Relaxed structures: In0.5Al0.5As/In0.3125Ga0.6875As0.125Sb0.875 on In0.75Al0.25As(110)

Each layer is strained to the substrate's lattice, and an alloy is one quasirandom cell.

Bulk In0.3125Ga0.6875As0.125Sb0.875, strained in its (110) plane (2 As, 11 Ga, 5 In and 14 Sb atoms), relaxed in r2SCAN+rVV10:
32
Lattice="8.4584 0 0 0 11.962 0 0 0 8.9538" pbc="T T T"
Sb 6.353 4.535 1.044
In 8.436 0.049 1.094
Sb 2.092 4.657 1.145
Ga 4.261 6.078 1.111
Sb 2.175 10.346 1.121
Sb 6.295 10.32 1.123
Ga 4.263 11.891 1.103
Ga 8.414 6.148 1.215
In 2.173 3.012 3.349
As 8.429 7.524 3.282
Ga 6.418 8.926 3.345
Sb 4.261 1.269 3.354
Sb 4.271 7.434 3.382
Ga 2.051 8.886 3.36
Sb 8.428 1.428 3.485
In 6.28 3.121 3.468
In 8.351 6.079 5.517
Sb 2.21 4.597 5.575
Ga 4.343 6.027 5.618
Sb 2.092 10.367 5.593
Sb 6.365 10.357 5.58
Ga 4.238 11.865 5.599
Ga 8.448 11.906 5.617
As 6.246 4.524 5.688
Sb 8.35 1.517 7.701
Ga 6.296 3.109 7.727
Sb 4.315 1.378 7.825
In 2.138 3.063 7.844
Sb 4.252 7.461 7.82
Ga 2.136 8.971 7.828
Ga 6.338 8.994 7.83
Sb 8.451 7.515 7.918

A superlattice of the two layers (16 Al, 36 As, 22 Ga, 26 In and 28 Sb atoms), relaxed in r2SCAN:
128
Lattice="8.4584 0 0 0 11.962 0 0 0 34.3143" pbc="T T T"
As 6.327 4.317 0.907
As 2.214 10.461 0.915
In 8.404 5.913 1.037
In 8.415 11.85 1.046
As 2.115 4.457 1.103
In 4.271 5.935 1.077
As 6.233 10.354 1.106
Al 4.263 11.827 1.063
As 4.224 1.219 3.129
In 6.307 2.84 3.102
As 8.346 7.547 3.094
In 2.144 8.948 3.097
Al 6.315 8.941 3.149
As 0.004 1.336 3.234
In 2.152 2.851 3.154
As 4.343 7.449 3.23
As 6.227 4.438 5.23
As 2.224 4.562 5.152
Al 4.26 5.97 5.198
In 8.423 5.963 5.191
As 6.343 10.419 5.164
As 2.11 10.518 5.248
Al 4.256 11.83 5.201
Al 8.426 11.845 5.201
As 8.349 1.449 7.098
As 4.232 7.542 7.108
As 4.34 1.336 7.209
In 2.148 2.869 7.161
Al 6.309 2.875 7.152
As 0 7.652 7.216
Al 6.315 8.948 7.173
Al 2.145 8.957 7.165
As 6.341 4.327 9.141
As 2.222 10.415 9.145
As 2.109 4.444 9.247
In 4.261 5.96 9.238
In 8.418 5.968 9.248
As 6.231 10.309 9.244
Al 4.261 11.825 9.223
In 8.423 11.829 9.216
As 4.23 1.205 11.31
In 2.153 2.845 11.313
In 6.309 2.844 11.322
In 2.147 8.956 11.349
Al 6.314 8.957 11.326
As 0.003 1.319 11.408
As 4.347 7.449 11.428
As 8.347 7.549 11.354
As 2.23 4.561 13.294
As 6.343 10.428 13.339
As 6.219 4.436 13.435
In 8.425 5.929 13.436
Al 4.258 5.957 13.391
Al 4.256 11.846 13.41
Al 8.429 11.852 13.399
As 2.113 10.528 13.495
As 8.36 1.518 15.25
In 2.147 2.928 15.337
As 4.231 7.506 15.323
Al 6.323 8.883 15.279
As 4.327 1.394 15.4
Al 6.316 2.906 15.359
Al 2.14 8.9 15.353
As 0 7.608 15.473
In 8.44 0.077 17.436
Ga 4.257 6.164 17.409
Ga 4.264 11.949 17.448
Sb 6.366 4.61 17.453
Sb 2.091 4.71 17.485
Ga 8.429 6.26 17.541
Sb 6.287 10.335 17.482
Sb 2.185 10.37 17.554
Sb 4.271 1.345 19.702
In 2.172 3.089 19.717
Sb 4.268 7.477 19.731
As 8.434 7.584 19.654
Ga 6.414 8.986 19.734
Sb 8.424 1.492 19.819
Ga 2.055 8.944 19.789
In 6.285 3.21 19.873
In 8.355 6.135 21.883
Ga 8.447 0.015 21.963
Sb 2.209 4.643 21.966
Ga 4.342 6.081 21.978
Sb 2.097 10.443 21.992
Sb 6.365 10.423 21.962
Ga 4.242 11.941 21.953
As 6.25 4.585 22.098
Sb 8.351 1.564 24.072
Ga 6.304 3.162 24.128
Sb 4.32 1.437 24.193
In 2.136 3.112 24.242
Sb 4.25 7.527 24.179
Ga 2.137 9.044 24.22
Ga 6.335 9.063 24.221
Sb 8.452 7.585 24.278
Ga 4.269 -0.001 26.431
In 8.433 0.107 26.43
Sb 6.357 4.595 26.387
Ga 4.261 6.133 26.418
Sb 2.094 4.71 26.497
Ga 8.418 6.208 26.518
Sb 2.18 10.413 26.466
Sb 6.291 10.375 26.483
As 8.432 7.58 28.579
Sb 4.262 1.355 28.674
In 2.171 3.098 28.735
Sb 4.266 7.474 28.695
Ga 2.053 8.937 28.691
Ga 6.414 8.971 28.713
Sb 8.429 1.501 28.814
In 6.285 3.199 28.825
In 8.352 6.163 30.811
Ga 8.445 0 30.932
Ga 4.341 6.081 30.936
Sb 2.094 10.428 30.909
Ga 4.241 11.917 30.89
Sb 2.196 4.647 30.999
Sb 6.363 10.407 30.955
As 6.259 4.586 31.059
Sb 4.333 1.364 33.142
Sb 8.347 1.497 33.072
Ga 6.295 3.107 33.069
Sb 4.253 7.551 33.113
In 2.148 3.042 33.243
Sb 8.444 7.641 33.172
Ga 2.149 9.091 33.186
Ga 6.316 9.121 33.286
